Relaxed crystal structures

RbW2O6 (Fd-3m), relaxed in r2SCAN:
{"group": "Fd-3m", "origin": 2, "cell": {"a": 10.302}, "sites": [["Rb", "8a", 0.125, 0.125, 0.125], ["W", "16d", 0.5, 0.5, 0.5], ["O", "48f", 0.4393, 0.125, 0.125]]}

Cr2WO6 (P42/mnm), relaxed in r2SCAN:
{"group": "P4_2/mnm", "cell": {"a": 4.587, "c": 8.84}, "sites": [["W", "2a", 0, 0, 0], ["Cr", "4e", 0, 0, 0.3352], ["O", "4f", 0.2994, 0.2994, 0], ["O", "8j", 0.3038, 0.3038, 0.3395]]}

TiTa2O6 (P42/mnm), relaxed in r2SCAN:
{"group": "P4_2/mnm", "cell": {"a": 4.796, "c": 9.066}, "sites": [["Ti", "2a", 0, 0, 0], ["Ta", "4e", 0, 0, 0.3287], ["O", "4f", 0.3096, 0.3096, 0], ["O", "8j", 0.2949, 0.2949, 0.3276]]}

UTi2O6 (C2/m), relaxed in r2SCAN:
{"group": "C2/m", "cell": {"a": 9.852, "b": 3.782, "c": 6.897, "beta": 118.86}, "sites": [["U", "2a", 0, 0, 0], ["Ti", "4i", 0.8221, 0, 0.3891], ["O", "4i", 0.9761, 0, 0.3062], ["O", "4i", 0.6515, 0, 0.1051], ["O", "4i", 0.2798, 0, 0.4047]]}

UZr2O6 (P42/nmc), relaxed in r2SCAN:
{"group": "P4_2/nmc", "origin": 2, "cell": {"a": 3.67, "c": 15.798}, "sites": [["U", "2a", 0.75, 0.25, 0.75], ["Zr", "4c", 0.75, 0.25, 0.0801], ["O", "4d", 0.25, 0.25, 0.0053], ["O", "4d", 0.25, 0.25, 0.1645], ["O", "4d", 0.25, 0.25, 0.3447]]}

U2TiO6 (Ccce), relaxed in r2SCAN:
{"group": "Ccce", "origin": 2, "cell": {"a": 5.44, "b": 15.586, "c": 5.401}, "sites": [["U", "8f", 0, 0.5887, 0.25], ["Ti", "4a", 0, 0.25, 0.25], ["O", "8h", 0.25, 0, 0.0309], ["O", "16i", 0.1764, 0.1715, 0.4393]]}

Ce2TiO6 (Ccce), relaxed in r2SCAN:
{"group": "Ccce", "origin": 2, "cell": {"a": 5.397, "b": 15.463, "c": 5.412}, "sites": [["Ce", "8f", 0, 0.5879, 0.25], ["Ti", "4a", 0, 0.25, 0.25], ["O", "8h", 0.25, 0, 0.0153], ["O", "16i", 0.1844, 0.1713, 0.4326]]}

Pa2VO6 (C2/c), relaxed in r2SCAN:
{"group": "C2/c", "cell": {"a": 15.648, "b": 5.36, "c": 5.36, "beta": 95.92}, "sites": [["Pa", "8f", 0.1576, 0.2418, 0.217], ["V", "4e", 0, 0.6707, 0.25], ["O", "8f", 0.0797, 0.4398, 0.4821], ["O", "8f", 0.0901, 0.0737, 0.8781], ["O", "8f", 0.2523, 0.002, 0.5177]]}

NpTi2O6 (C2/m), relaxed in r2SCAN:
{"group": "C2/m", "cell": {"a": 9.816, "b": 3.753, "c": 6.925, "beta": 118.77}, "sites": [["Np", "2a", 0, 0, 0], ["Ti", "4i", 0.823, 0, 0.3897], ["O", "4i", 0.9772, 0, 0.3077], ["O", "4i", 0.6509, 0, 0.1051], ["O", "4i", 0.2792, 0, 0.4032]]}

MnPa2O6 (C2/c), relaxed in r2SCAN:
{"group": "C2/c", "cell": {"a": 15.888, "b": 5.344, "c": 5.354, "beta": 93.04}, "sites": [["Pa", "8f", 0.1585, 0.247, 0.2327], ["Mn", "4e", 0, 0.7112, 0.25], ["O", "8f", 0.0865, 0.4543, 0.5093], ["O", "8f", 0.0911, 0.0525, 0.9164], ["O", "8f", 0.2511, 0.0008, 0.5198]]}
